Relaxed structures from a DFT study of these cases:
- a Ga vacancy with added H near the interface of amorphous Al2O3 on amorphous InGa3Zn2O8
- a Ga vacancy near the interface of amorphous Al2O3 on amorphous InGa3Zn2O8

They can include metastable forms and reference structures, such as a clean host or a free molecule. Learned potentials proposed many of the starting structures, and made any amorphous part.

A periodic cell (Al52Ga29HIn10O158Zn20, charge +1, net moment 1 μB), relaxed in r2SCAN:
270
Lattice="11 0 0 0 11 0 0 0 25.3497" pbc="T T T"
Ga 8.393 3.834 0.178
O 7.856 9.344 0.256
O 0.329 9.874 0.279
In 2.569 3.88 0.412
Zn 7.474 0.301 0.637
Zn 3.656 0.619 0.678
O 5.655 7.157 0.772
Ga 9.612 9.072 0.894
Ga 5.589 5.21 1.007
Ga 3.491 7.307 1.038
O 8.965 5.398 1.107
O 5.833 3.175 1.227
O 3.726 5.431 1.187
In 10.983 6.162 1.175
O 1.547 7.679 1.208
O 9.061 2.724 1.52
Zn 0.002 2.853 1.611
O 0.44 0.972 1.736
O 3.052 2.26 1.67
O 3.354 10.036 1.739
Zn 1.498 9.636 1.886
O 9.026 10.511 2.116
O 6.295 0.349 2.199
O 0.778 4.471 2.29
O 9.878 7.758 2.291
Ga 6.047 2.092 2.655
Zn 8.307 6.326 2.684
O 6.024 5.467 2.882
O 3.979 7.755 2.855
Ga 10.346 0.344 3.083
Zn 8.805 3.501 3.197
O 7.323 7.884 3.238
Ga 2.837 1.967 3.441
In 7.329 9.932 3.369
Ga 5.659 7.235 3.498
Ga 3.907 9.78 3.469
O 0.417 9.802 3.585
O 4.657 2.538 3.918
Zn 4.743 4.561 3.944
Ga 10.696 8.064 3.925
O 7.298 2.446 3.98
Ga 1.217 4.835 4.031
O 0.966 6.747 3.957
O 2.956 0.302 4.129
O 9.951 1.763 4.228
O 8.877 5.114 4.161
Zn 2.831 7.108 4.41
O 5.496 9.637 4.375
O 1.692 2.888 4.519
O 3.053 5.157 4.627
O 8.583 10.592 4.931
O 3.054 8.871 5.138
Zn 1.682 10.28 5.09
Ga 8.258 1.41 5.225
O 5.199 7.111 5.341
Ga 5.459 2.393 5.631
O 9.972 7.976 5.603
Zn 10.797 2.75 5.693
O 5.98 4.208 5.75
O 0.416 4.657 5.753
In 8.001 4.711 5.976
Ga 4.808 8.857 6.048
O 6.627 1.112 6.201
In 2.371 3.841 6.437
O 8.813 2.738 6.508
Zn 10.609 6.27 6.498
Zn 4.996 5.707 6.638
In 8.857 9.399 6.622
O 0.574 10.379 6.609
O 3.983 2.441 6.749
O 4.552 10.457 7.041
O 6.844 9.025 7.126
O 0.935 2.41 7.32
O 8.987 5.734 7.427
O 1.039 7.128 7.506
O 3.439 5.107 7.614
Ga 6.325 10.815 7.634
Zn 1.588 0.611 7.658
Ga 0.721 8.88 7.678
O 4.219 8.08 7.946
O 8.449 0.086 8.053
Zn 2.798 6.795 8.077
O 6.03 5.951 8.248
Ga 4.35 1.981 8.478
In 8.003 2.196 8.486
O 9.991 8.986 8.454
Ga 3.822 9.826 8.71
O 6.044 1.343 8.776
O 3.095 0.721 8.902
In 6.211 7.91 8.919
O 1.964 9.43 8.902
Ga 0.305 2.654 9.075
Zn 8.845 5.084 9.244
O 0.135 0.779 9.498
O 9.636 3.18 9.482
O 7.25 3.891 9.464
Ga 5.636 4.686 9.478
O 5.585 9.905 9.543
O 4.359 3.347 9.742
O 1.458 3.906 9.694
Ga 9.499 10.845 9.674
Ga 9.595 7.956 9.935
H 1.521 7.703 10.011
O 7.849 7.482 10.124
Zn 1.739 10.919 10.326
O 10.121 6.245 10.364
O 8.21 0.97 10.523
Zn 6.247 0.43 10.695
O 1.896 7.128 10.696
Ga 2.828 3.26 10.794
O 5.181 7.116 10.828
O 9.991 9.507 10.987
O 5.234 5.816 11.076
In 0.78 5.289 11.298
O 3.01 9.817 11.297
O 2.2 1.627 11.385
In 9.066 2.589 11.654
Zn 8.395 6.465 11.82
O 5.127 1.307 12.048
O 2.726 4.578 12.002
O 10.949 3.416 12.12
O 8.352 4.643 12.093
Ga 2.361 8.331 12.116
Zn 3.533 0.312 12.45
Ga 0.905 1.587 12.762
O 10.123 1 12.924
Zn 4.088 5.476 12.915
Ga 10.034 9.279 12.871
O 8.599 8.007 12.956
O 3.556 7.404 13.082
O 0.696 8.372 13.141
Ga 5.886 2.36 13.346
O 7.718 2.395 13.327
O 1.841 0.057 13.445
O 0.363 5.688 13.369
O 5.883 4.25 13.617
Al 7.951 4.186 13.742
O 6.696 10.23 13.74
Al 0.133 4.035 13.941
O 1.293 2.708 14.098
Ga 7.251 8.566 14.097
Al 0.611 7.065 14.41
O 9.747 10.009 14.549
O 9.509 3.778 14.615
O 7.677 5.68 14.712
Ga 9.59 0.903 14.754
Al 3.747 7.536 14.858
O 5.829 7.533 14.899
O 5.474 1.598 15.027
O 4.139 5.729 14.96
Al 5.895 5.508 15.087
O 3.36 9.345 15.066
Al 1.999 10.513 15.087
Al 6.461 0.089 15.229
O 2.066 6.839 15.323
O 10.273 7.315 15.539
O 3.209 3.455 15.658
Al 2.565 5.128 15.815
O 8.067 0.55 15.859
Al 1.6 2.534 15.85
O 0.787 4.306 15.856
O 8.112 8.367 15.891
O 2.385 0.935 16.047
Al 8.651 6.562 15.956
O 10.621 1.843 16.066
Al 10.021 9.031 16.072
O 0.752 9.688 16.059
Al 4.742 2.823 16.173
O 5.776 9.88 16.341
Al 9.879 3.551 16.425
O 5.889 4.193 16.377
Al 6.401 8.15 16.706
Al 4.121 9.499 16.655
O 9.103 5.152 16.945
O 8.151 2.915 17.039
O 4.264 7.756 16.972
O 6.99 6.422 17.107
Al 7.368 4.487 17.341
Al 8.051 1.256 17.503
O 2.683 5.36 17.573
O 4.446 1.988 17.665
O 3.037 10.233 17.712
O 1.674 2.58 17.787
Al 1.299 9.665 17.764
Al 2.821 1.071 17.925
O 10.249 9.134 18.038
Al 3.025 7.02 18.099
O 10.451 3.484 18.222
O 1.541 7.993 18.206
O 6.624 0.605 18.299
Al 1.334 4.359 18.336
O 6.889 8.57 18.382
O 9.449 0.817 18.495
Al 0.036 1.806 18.494
O 1.003 0.216 18.581
O 0.259 5.745 18.598
Al 9.585 5.068 18.918
Al 7.385 6.892 18.9
Al 10.898 7.446 18.924
O 9.133 6.91 19.013
O 7.608 4.832 19.073
Al 5.266 1.589 19.211
Al 9.559 10.248 19.337
Al 6.488 10.083 19.353
O 3.534 0.976 19.678
O 3.603 6.824 19.739
O 4.859 9.377 19.694
O 2.039 4.246 20.044
O 6.09 2.951 20.114
O 6.101 6.494 20.072
O 0.59 1.904 20.232
O 8.063 10.008 20.205
Al 1.088 0.165 20.474
Al 6.286 4.745 20.502
O 5.873 0.5 20.617
O 2.224 9.763 20.589
O 9.882 4.739 20.652
O 0.296 7.536 20.651
Al 5.032 7.852 20.658
Al 3.895 10.503 20.673
Al 3.071 5.517 20.786
O 10.546 10.326 20.765
Al 1.44 3.037 21.213
O 4.498 4.636 21.385
Al 6.692 1.867 21.463
Al 0.151 5.848 21.498
Al 1.846 8.16 21.52
O 6.35 8.57 21.691
O 1.908 6.258 21.881
O 3.697 8.178 21.894
Al 7.723 9.554 21.893
O 8.376 2.34 21.957
O 7.308 4.886 22.028
Al 8.999 4.218 22.126
O 2.806 2.454 22.245
O 1.123 0.404 22.277
O 0.527 3.983 22.352
O 4.047 10.936 22.478
Al 4.248 3.409 22.646
Al 10.746 10.163 22.586
O 9.219 9.042 22.717
O 5.738 2.469 22.836
O 9.907 6.031 22.759
O 7.242 0.07 22.873
Al 2.606 0.825 23.035
O 0.945 8.822 23.036
Al 8.566 1.343 23.443
Al 6.681 5.748 23.454
O 5.112 6.382 23.479
Al 9.348 7.459 23.538
Al 4.312 7.898 23.493
Al 5.506 10.781 23.517
O 10.064 0.456 23.88
O 9.376 3.748 23.913
Al 0.142 3.95 24.031
O 7.689 7.088 24.06
O 5.462 9.135 24.185
O 4.137 3.47 24.417
O 2.219 0.52 24.695
O 2.996 7.988 24.666
O 7.614 1.926 24.839
Al 5.793 2.608 24.757
O 6.713 4.546 24.827
Al 1.18 8.37 24.776
O 5.25 0.847 24.914
O 0.633 2.573 25.039
O 1.02 5.144 24.972
O 10.373 7.693 24.977
Al 6.659 8.16 25.069
Al 0.502 0.724 25.206

A periodic cell (Al52Ga29HIn10O158Zn20, charge +1, net moment 1 μB), relaxed in r2SCAN:
270
Lattice="11 0 0 0 11 0 0 0 25.3497" pbc="T T T"
Ga 8.391 3.862 0.207
O 7.866 9.367 0.244
O 0.308 9.884 0.271
In 2.558 3.891 0.439
Zn 7.558 0.344 0.716
Zn 3.641 0.652 0.701
O 5.643 7.17 0.772
Ga 9.601 9.075 0.91
Ga 5.571 5.224 1.03
Ga 3.453 7.321 1.055
O 5.816 3.204 1.241
O 8.956 5.415 1.159
O 3.708 5.451 1.195
In 10.988 6.163 1.237
O 1.524 7.701 1.215
O 9.055 2.754 1.553
O 0.411 0.969 1.742
O 3.038 2.28 1.699
Zn 0.002 2.858 1.658
O 3.327 10.061 1.738
Zn 1.469 9.675 1.888
O 8.996 10.532 2.124
O 6.298 0.396 2.218
O 0.795 4.465 2.344
O 9.865 7.77 2.308
Ga 6.037 2.135 2.683
Zn 8.294 6.375 2.733
O 5.991 5.501 2.898
O 3.924 7.773 2.858
Ga 10.314 0.36 3.105
Zn 8.797 3.591 3.212
O 7.277 7.944 3.199
In 7.287 9.981 3.43
Ga 2.835 2.016 3.48
Ga 5.619 7.284 3.455
Ga 3.849 9.818 3.475
O 0.385 9.809 3.576
O 4.651 2.574 3.95
O 0.957 6.714 3.93
Ga 10.703 8.055 3.94
O 7.299 2.52 3.98
Zn 4.752 4.614 4.033
O 2.895 0.337 4.133
Ga 1.254 4.81 4.109
O 9.974 1.811 4.231
O 8.841 5.177 4.222
O 5.434 9.69 4.385
Zn 2.786 7.131 4.46
O 1.717 2.931 4.577
O 3.073 5.193 4.804
O 8.59 10.667 4.931
O 2.97 8.925 5.11
Zn 1.601 10.354 5.099
Ga 8.269 1.494 5.213
O 5.144 7.185 5.295
O 9.967 7.969 5.598
Ga 5.437 2.462 5.673
Zn 10.836 2.755 5.723
O 5.925 4.282 5.776
O 0.467 4.656 5.851
In 7.939 4.802 6.05
Ga 4.675 8.877 6.035
O 6.628 1.173 6.193
O 8.804 2.8 6.508
Zn 10.645 6.29 6.542
Zn 4.874 5.879 6.633
In 8.997 9.506 6.637
O 0.446 10.326 6.585
In 2.382 3.941 6.652
O 3.989 2.514 6.824
O 4.535 10.462 7.03
O 6.957 9.104 7.119
O 1.257 7.069 7.321
O 0.932 2.36 7.358
O 9.044 5.75 7.461
Ga 6.313 10.815 7.536
Ga 0.775 8.765 7.603
Zn 1.524 0.515 7.712
O 3.59 5.15 7.915
O 4.181 8.052 7.934
O 8.569 0.135 8.098
O 6.179 6.012 8.062
O 10.066 8.851 8.406
Ga 4.361 1.929 8.525
In 7.961 2.208 8.454
Zn 2.7 6.793 8.646
O 1.943 9.573 8.731
Ga 3.821 9.804 8.713
O 6.059 1.26 8.757
In 6.25 7.93 8.829
O 3.103 0.71 8.936
Ga 0.236 2.638 9.084
Ga 5.405 4.728 9.151
Zn 8.704 5.075 9.225
O 7.078 3.913 9.284
O 9.558 3.176 9.52
O 5.558 9.836 9.544
O 0.103 0.798 9.593
O 1.445 3.862 9.655
O 4.368 3.263 9.805
Ga 9.475 10.874 9.75
Ga 9.621 7.909 9.892
O 7.842 7.535 10.123
Zn 1.713 10.889 10.306
O 10.014 6.181 10.416
O 1.897 6.981 10.458
Zn 6.255 0.301 10.637
O 8.166 0.955 10.605
O 5.171 7.104 10.698
Ga 2.805 3.211 10.79
O 5.079 5.79 10.832
O 9.964 9.481 10.973
In 0.792 5.31 11.21
O 2.965 9.719 11.195
O 2.193 1.576 11.402
In 9.043 2.568 11.674
Zn 8.342 6.453 11.745
Ga 2.342 8.13 11.831
O 5.139 1.054 12.033
O 2.624 4.486 12.038
O 10.908 3.419 12.103
O 8.148 4.627 12.125
H 6.157 4.268 12.316
Zn 3.492 0.159 12.395
Ga 0.913 1.545 12.766
Zn 4.023 5.436 12.84
Ga 10.069 9.197 12.836
O 10.112 1.027 12.966
O 5.518 4.019 13.014
O 3.554 7.36 12.973
O 8.614 7.941 12.987
O 0.725 8.305 13.028
Ga 5.879 2.157 13.253
O 0.377 5.673 13.323
O 1.824 0.008 13.444
O 7.685 2.452 13.435
Al 8.091 4.176 13.817
O 6.765 10.271 13.779
Al 0.204 4.024 13.863
O 1.317 2.687 14.088
Ga 7.307 8.604 14.092
Al 0.663 7.048 14.328
O 9.793 9.951 14.525
O 9.607 3.842 14.628
O 7.577 5.626 14.713
Al 3.757 7.548 14.726
Ga 9.651 0.839 14.785
O 5.861 7.658 14.945
O 5.502 1.598 15.012
O 4.257 5.761 14.957
O 3.402 9.326 15.051
Al 2.039 10.504 15.084
O 2.121 6.816 15.246
Al 6.503 0.111 15.269
Al 5.933 5.82 15.514
O 10.33 7.287 15.483
O 3.254 3.473 15.629
Al 1.643 2.54 15.839
Al 2.626 5.143 15.81
O 8.126 0.504 15.894
O 0.842 4.299 15.885
Al 8.719 6.538 15.863
O 8.176 8.33 15.913
O 2.428 0.94 16.03
O 10.662 1.837 16.066
Al 10.082 8.998 16.062
O 0.792 9.681 16.06
Al 4.772 2.818 16.154
Al 9.965 3.561 16.424
O 5.935 4.173 16.352
O 5.799 9.929 16.387
Al 6.474 8.255 16.74
Al 4.146 9.468 16.652
O 9.083 5.156 16.91
O 8.214 2.88 17.021
O 4.321 7.758 17.037
O 6.874 6.426 17.053
Al 7.414 4.405 17.344
Al 8.104 1.232 17.526
O 2.732 5.379 17.569
O 4.487 1.991 17.652
O 3.063 10.232 17.688
O 1.712 2.585 17.784
Al 1.332 9.666 17.772
Al 2.856 1.068 17.919
O 10.282 9.125 18.037
Al 3.066 7.035 18.126
O 10.475 3.49 18.22
O 1.571 7.99 18.2
O 6.667 0.61 18.32
Al 1.368 4.373 18.317
O 6.952 8.573 18.412
O 9.499 0.81 18.51
Al 0.076 1.809 18.498
O 1.043 0.222 18.58
O 0.269 5.75 18.551
Al 9.611 5.076 18.925
Al 7.387 6.868 18.905
Al 10.92 7.445 18.913
O 7.613 4.847 19.046
O 9.139 6.901 18.982
Al 5.294 1.591 19.212
Al 9.588 10.238 19.349
Al 6.514 10.089 19.395
O 3.567 0.976 19.664
O 4.88 9.378 19.697
O 3.605 6.832 19.773
O 2.027 4.271 20.049
O 6.114 2.955 20.118
O 6.098 6.487 20.067
O 0.614 1.909 20.234
O 8.095 10.036 20.229
Al 1.112 0.169 20.482
Al 6.27 4.744 20.527
O 5.886 0.504 20.624
O 0.319 7.524 20.639
O 2.247 9.769 20.585
O 9.892 4.75 20.653
Al 5.044 7.857 20.678
Al 3.919 10.51 20.682
Al 3.07 5.524 20.81
O 10.58 10.313 20.768
Al 1.436 3.055 21.226
O 4.497 4.63 21.384
Al 6.701 1.869 21.487
Al 0.16 5.857 21.52
Al 1.86 8.171 21.532
O 6.382 8.576 21.668
O 1.916 6.268 21.911
O 3.71 8.201 21.909
Al 7.736 9.573 21.915
O 8.381 2.359 21.977
O 7.309 4.904 22.033
Al 9.004 4.244 22.144
O 2.804 2.469 22.25
O 1.138 0.409 22.28
O 0.52 3.998 22.371
O 4.056 10.956 22.484
Al 10.757 10.176 22.599
Al 4.246 3.419 22.667
O 9.229 9.057 22.731
O 5.741 2.489 22.846
O 9.892 6.051 22.751
O 7.236 0.094 22.878
O 0.947 8.825 23.038
Al 2.612 0.84 23.05
Al 8.563 1.361 23.464
Al 6.679 5.758 23.47
O 5.107 6.386 23.452
Al 4.307 7.902 23.516
Al 5.503 10.801 23.549
Al 9.343 7.471 23.557
O 10.068 0.478 23.876
O 9.369 3.78 23.935
Al 0.137 3.962 24.059
O 7.682 7.103 24.071
O 5.466 9.142 24.183
O 4.128 3.489 24.431
O 2.208 0.54 24.706
O 2.983 7.991 24.675
Al 5.789 2.624 24.78
O 6.711 4.561 24.841
Al 1.161 8.37 24.788
O 5.22 0.877 24.921
O 7.614 1.936 24.863
O 1.005 5.158 25.004
O 10.368 7.688 24.991
O 0.622 2.587 25.063
Al 6.662 8.182 25.09
Al 0.491 0.739 25.219

A periodic cell (Al52Ga29HIn10O158Zn20), relaxed in r2SCAN:
270
Lattice="11 0 0 0 11 0 0 0 25.3497" pbc="T T T"
Ga 8.361 3.839 0.172
O 7.845 9.355 0.23
O 0.299 9.861 0.257
In 2.534 3.884 0.447
Zn 7.555 0.336 0.706
Zn 3.62 0.614 0.702
O 5.602 7.167 0.731
Ga 9.586 9.06 0.889
Ga 5.556 5.232 1.04
O 8.934 5.395 1.104
Ga 3.463 7.32 1.069
O 5.803 3.198 1.234
O 3.694 5.441 1.19
In 10.96 6.15 1.199
O 1.514 7.676 1.202
O 9.036 2.717 1.5
Zn 10.982 2.822 1.625
O 0.399 0.941 1.728
O 3.028 2.252 1.69
O 3.333 10.017 1.751
Zn 1.469 9.641 1.876
O 8.995 10.516 2.098
O 6.301 0.372 2.219
O 0.772 4.441 2.285
O 9.849 7.753 2.277
Ga 6.043 2.117 2.663
Zn 8.249 6.342 2.672
O 6 5.522 2.902
O 3.935 7.743 2.897
Ga 10.312 0.323 3.106
Zn 8.823 3.53 3.174
O 7.279 7.912 3.196
In 7.301 9.95 3.423
Ga 2.862 1.971 3.473
Ga 3.862 9.75 3.497
Ga 5.623 7.294 3.591
O 0.395 9.783 3.567
O 4.671 2.558 3.936
O 0.952 6.724 3.91
Ga 10.677 8.037 3.916
O 7.312 2.494 3.962
Zn 4.768 4.6 4.016
Ga 1.218 4.815 4.035
O 2.932 0.292 4.139
O 8.886 5.148 4.122
O 9.978 1.809 4.192
O 5.463 9.565 4.384
O 1.706 2.884 4.535
Zn 2.779 7.102 4.522
O 3.043 5.158 4.626
O 8.666 10.632 4.873
Zn 1.623 10.296 5.097
Ga 8.291 1.446 5.189
O 3.018 8.89 5.173
O 5.171 7.109 5.426
Ga 5.521 2.422 5.637
O 9.922 7.946 5.562
Zn 10.835 2.724 5.722
O 6.022 4.251 5.764
O 0.415 4.643 5.756
In 8.051 4.761 5.956
O 6.664 1.077 6.114
Ga 4.736 8.845 6.13
O 8.836 2.769 6.473
In 2.386 3.856 6.459
Zn 10.677 6.304 6.516
In 9.028 9.491 6.626
O 0.461 10.373 6.573
O 4.059 2.506 6.756
Zn 4.994 5.698 6.758
O 7.007 9.049 7.108
O 4.627 10.473 7.067
O 1.008 2.342 7.322
O 1.22 7.193 7.276
O 9.049 5.743 7.412
O 3.391 5.155 7.614
Ga 6.427 10.814 7.603
Zn 1.694 0.541 7.663
Ga 0.797 8.872 7.663
O 8.597 0.147 8.048
O 4.268 8.122 8.064
O 6.033 5.939 8.358
Zn 2.759 6.752 8.413
Ga 4.488 2.117 8.489
In 8.123 2.261 8.477
O 10.097 8.969 8.497
O 6.178 1.423 8.693
O 2.031 9.736 8.677
Ga 3.965 9.911 8.802
In 6.342 7.918 8.89
O 3.26 0.863 8.957
Ga 0.446 2.626 9.102
Zn 9.007 5.141 9.253
O 9.777 3.205 9.41
O 5.872 9.962 9.44
O 0.229 0.788 9.618
O 7.422 3.936 9.585
O 1.648 3.845 9.691
Ga 5.832 4.786 9.737
Ga 9.597 10.837 9.683
O 4.551 3.414 9.83
O 8.001 7.298 10.023
Ga 9.736 7.891 9.973
O 10.395 6.222 10.244
O 2.312 6.908 10.315
Zn 1.903 10.954 10.302
O 8.322 1.023 10.518
Zn 6.41 0.452 10.585
Ga 2.982 3.222 10.812
O 5.315 7.333 10.927
O 3.476 9.742 10.873
O 9.907 9.475 11.01
In 1.067 5.412 11.222
Ga 3.52 7.907 11.202
O 5.672 5.944 11.345
O 2.369 1.588 11.444
In 9.18 2.644 11.583
Zn 7.951 6.39 11.77
O 5.308 1.124 12.02
O 0.05 3.49 11.956
O 2.943 4.538 12.052
O 8.392 4.591 12.175
Zn 3.688 0.141 12.355
Ga 1.054 1.537 12.797
O 10.267 1.062 12.857
O 8.439 7.939 12.928
Ga 9.982 9.166 12.863
Zn 4.473 4.857 13.04
O 3.236 7.793 13.035
H 2.32 8.188 13.083
O 0.586 8.385 13.239
O 0.521 5.675 13.324
O 2.026 0.002 13.386
Ga 6.127 2 13.382
O 6.032 3.85 13.497
O 7.988 2.196 13.571
Al 0.059 4.04 13.666
Al 7.898 4.133 13.798
O 6.585 10.282 13.869
O 1.233 2.795 14.092
Ga 7.227 8.632 14.098
Al 0.604 7.058 14.374
O 9.582 10.039 14.461
Ga 9.416 0.995 14.601
O 9.558 3.991 14.605
O 7.533 5.673 14.723
O 4.24 5.769 14.826
Al 3.735 7.568 14.824
O 5.767 7.68 14.964
O 5.487 1.545 15.1
O 3.348 9.333 15.145
Al 1.999 10.498 15.061
O 2.096 6.809 15.271
Al 6.425 0.06 15.414
Al 5.899 5.814 15.508
O 10.259 7.312 15.511
O 3.201 3.472 15.6
Al 1.528 2.544 15.843
Al 2.556 5.126 15.805
O 10.528 1.884 15.944
Al 8.676 6.535 15.852
O 8.097 8.341 15.903
O 8.059 0.453 15.953
O 2.327 0.95 16.006
Al 9.965 9.075 15.982
O 0.681 9.732 16.011
Al 4.722 2.823 16.146
O 0.825 4.295 16.136
Al 9.898 3.581 16.389
O 5.831 4.213 16.42
O 5.713 9.891 16.509
Al 4.06 9.45 16.749
Al 6.432 8.241 16.766
O 9.015 5.169 16.934
O 8.122 2.895 16.977
O 4.217 7.715 17.016
O 6.806 6.436 17.071
Al 7.344 4.419 17.354
Al 8.053 1.256 17.526
O 4.403 1.991 17.645
O 2.72 5.37 17.56
Al 1.194 9.679 17.736
O 2.938 10.247 17.707
O 1.623 2.534 17.803
Al 2.776 1.073 17.913
O 10.212 9.148 18.026
Al 2.966 7.022 18.117
O 10.376 3.476 18.222
Al 1.268 4.375 18.177
O 1.487 8.004 18.166
O 6.608 0.63 18.327
O 6.905 8.56 18.44
O 9.428 0.85 18.539
O 0.207 5.76 18.535
O 0.927 0.206 18.608
Al 0.004 1.825 18.554
Al 9.559 5.072 18.913
Al 7.331 6.858 18.922
Al 10.848 7.452 18.898
O 9.08 6.9 19.009
O 7.549 4.846 19.059
Al 5.224 1.591 19.2
Al 9.546 10.264 19.344
Al 6.461 10.092 19.395
O 3.498 0.978 19.663
O 4.811 9.381 19.661
O 3.53 6.851 19.76
O 1.96 4.272 19.989
O 6.056 2.944 20.113
O 6.027 6.479 20.07
O 8.049 10.064 20.22
O 0.553 1.897 20.272
Al 1.058 0.154 20.492
Al 6.21 4.734 20.519
O 5.812 0.494 20.621
O 9.846 4.737 20.642
O 0.275 7.518 20.624
O 2.2 9.764 20.593
Al 4.981 7.86 20.653
Al 3.869 10.512 20.673
Al 3.007 5.508 20.761
O 10.522 10.306 20.782
Al 1.409 3.071 21.19
O 4.434 4.617 21.36
Al 6.648 1.855 21.474
Al 0.121 5.844 21.497
Al 1.821 8.157 21.513
O 6.334 8.595 21.62
O 1.877 6.259 21.887
O 3.671 8.204 21.901
Al 7.698 9.573 21.896
O 8.332 2.347 21.955
O 7.261 4.89 22.021
Al 8.958 4.231 22.123
O 2.759 2.462 22.236
O 1.094 0.382 22.297
O 0.501 4.005 22.348
O 4.013 10.953 22.481
Al 10.715 10.153 22.601
Al 4.197 3.416 22.655
O 9.852 6.036 22.735
O 9.181 9.043 22.724
O 5.694 2.483 22.835
O 7.196 0.092 22.861
Al 2.571 0.835 23.045
O 0.908 8.799 23.029
Al 8.529 1.355 23.445
O 5.071 6.376 23.415
Al 6.64 5.749 23.457
Al 9.31 7.456 23.541
Al 4.277 7.893 23.5
Al 5.465 10.8 23.535
O 10.021 0.457 23.88
O 9.346 3.747 23.902
Al 0.117 3.94 24.032
O 7.646 7.094 24.053
O 5.444 9.136 24.156
O 4.089 3.477 24.423
O 2.191 0.52 24.705
O 2.97 7.987 24.674
O 7.574 1.928 24.841
Al 5.748 2.618 24.77
O 6.677 4.553 24.827
Al 1.15 8.35 24.774
O 5.191 0.867 24.916
O 0.601 2.562 25.035
O 0.983 5.137 24.976
O 10.344 7.673 24.971
Al 6.635 8.18 25.071
Al 0.47 0.714 25.208
